Computed properties of Cu3SbTe4 (Pmn21)

The starting structure is a guess, made by putting other elements into another crystal's structure, and relaxing or resizing it with learned potentials.

How was it computed?
The geometry is from r2SCAN (our DFT code, 500 eV cutoff) under symmetry constraints. Single-point runs followed with the hybrid HSE06 (our DFT code). Values from PBEsol (our DFT code) follow a separate relaxation.

Computing times, on virtual CPUs of a shared AMD EPYC server
Method | k-points | One run
r2SCAN (our DFT code) | 4×4×4 | 3.1 min on 2 CPUs
r2SCAN (VASP) | 4×4×4 | not given
PBEsol (our DFT code) | 4×4×4 | 1.9 min on 2 CPUs
r2SCAN+D3(BJ)-ATM (our DFT code) | 4×4×4 | 1.7 min on 2 CPUs
HSE06 (our DFT code) | 4×4×4 | 3.7 min on 8 CPUs
One run is the wall time to compute the 16-atom cell from scratch, at fixed geometry with those k-points, plus any analysis of its bands, orbitals and charges, which differs between methods.

HSE06 tends to make a metal's bands too wide and its moments too large, so a GGA is often nearer to measurement. The density of states is a broadened average over interpolated bands, and can be 20% or more from the value at the Fermi level itself.

Where are the atoms?
The crystal is orthorhombic (Pmn21). Its primitive cell in fractional coordinates:
a, b, c = 8.566, 7.359, 7.068 Å; α, β, γ = 90°, 90°, 90°
Cu 0 0.1672 0.9987
Cu 0.5 0.8328 0.4987
Cu 0.2495 0.6693 0.001
Cu 0.2505 0.3307 0.501
Cu 0.7505 0.6693 0.001
Cu 0.7495 0.3307 0.501
Sb 0 0.832 0.5005
Sb 0.5 0.168 0.0005
Te 0 0.193 0.6374
Te 0.5 0.807 0.1374
Te 0 0.8339 0.0964
Te 0.5 0.1661 0.5964
Te 0.2284 0.3474 0.1395
Te 0.2716 0.6526 0.6395
Te 0.7716 0.3474 0.1395
Te 0.7284 0.6526 0.6395

What does the calculation predict?
Formation energy (eV/atom): r2SCAN gives −0.079, PBEsol gives −0.003
Volume per atom (Å³): r2SCAN gives 27.85, PBEsol gives 27.08
Bulk modulus (GPa): PBEsol gives 57
Density of states within 0.4 eV of E_F (states/eV per atom): r2SCAN gives 0.38, HSE06 gives 0.22, PBEsol gives 0.42
Shear modulus (GPa): PBEsol gives 18

It has no band gap in r2SCAN, and the states at the Fermi level are mainly Te p and Cu d. It has none in HSE06 either.

What is known of its stability?
At 0 K, PBEsol finds no imaginary vibration at the zone centre.